Relaxed structures: Im-3m Na(110) on P63/mmc NbSe2(0001)

5 cells of Na(110) on 6 of NbSe2(0001), with [1-13] along [11-20]; the film is strained by +1.5% and −0.6% in the plane and −0.3% along its normal. The learned potential PET-MAD placed the film on the substrate, for up to three pairs of terminations. DFT then relaxed up to 6 Å on each side of the interface, with the rest of the substrate held and the rest of the film rigid, and the same atoms of each slab alone.

The interface (Na20Nb12Se24), relaxed in r2SCAN+rVV10:
56
Lattice="-6.9332 0 0 1.7333 -9.0065 0 0 0 33.6" pbc="T T F"
Se -5.209 -7.005 6.504
Se -1.742 -7.005 6.504
Se -3.475 -4.003 6.504
Se -0.009 -4.003 6.504
Se -5.209 -1 6.504
Se -1.742 -1 6.504
Nb -1.739 -9.005 8.172
Nb 1.728 -9.005 8.172
Nb -3.472 -6.002 8.172
Nb -0.006 -6.002 8.172
Nb -5.206 -3 8.172
Nb -1.739 -3 8.172
Se -5.206 -7 9.821
Se -1.739 -7 9.821
Se -3.472 -3.998 9.821
Se -0.006 -3.998 9.821
Se -5.206 -0.996 9.821
Se -1.739 -0.996 9.821
Se -3.471 -8.012 12.754
Se -0.01 -8.033 12.759
Se -5.206 -5.028 12.774
Se -1.724 -4.995 12.753
Se -3.479 -2.027 12.771
Se -0.006 -2.042 12.773
Nb -3.428 -6.003 14.381
Nb -0.033 -6.037 14.387
Nb -5.199 -3.03 14.409
Nb -1.754 -3.017 14.42
Nb -3.485 -0.042 14.39
Nb -0.002 -0.036 14.374
Se -3.479 -7.985 16.025
Se -0.009 -8.072 16.05
Se -5.205 -5.067 16.057
Se -1.706 -5.001 16.097
Se -3.513 -2.028 16.124
Se 0.009 -2.01 16.087
Na 0.002 -6.324 18.141
Na -3.37 -5.937 18.103
Na -1.743 -1.196 18.123
Na -5.571 -3.346 18.186
Na -5.065 -0.406 18.279
Na -1.614 -7.851 21.248
Na -0.952 -4.214 21.164
Na -4.801 -6.041 21.341
Na -4.004 -2.45 21.307
Na -0.182 -0.63 21.339
Na -3.52 -8.744 24.159
Na 0.293 -6.943 24.159
Na -2.827 -5.142 24.159
Na -5.947 -3.341 24.159
Na -2.134 -1.539 24.159
Na -1.613 -7.839 27.083
Na -4.733 -6.038 27.083
Na -0.92 -4.237 27.083
Na -4.04 -2.435 27.083
Na -0.226 -0.634 27.083

The strained slab of Im-3m Na(110) alone (Na20), relaxed in r2SCAN+rVV10:
20
Lattice="-6.9332 0 0 1.7333 -9.0065 0 0 0 22.4" pbc="T T F"
Na -3.527 -8.742 6.81
Na 0.287 -6.941 6.81
Na -2.833 -5.139 6.81
Na -5.953 -3.338 6.81
Na -2.14 -1.537 6.81
Na -1.621 -7.842 9.736
Na -4.741 -6.041 9.736
Na -0.928 -4.24 9.736
Na -4.047 -2.438 9.736
Na -0.234 -0.637 9.736
Na -3.527 -8.747 12.665
Na 0.287 -6.946 12.665
Na -2.833 -5.144 12.665
Na -5.953 -3.343 12.665
Na -2.14 -1.542 12.665
Na -1.619 -7.842 15.59
Na -4.739 -6.041 15.59
Na -0.926 -4.239 15.59
Na -4.046 -2.438 15.59
Na -0.233 -0.637 15.59
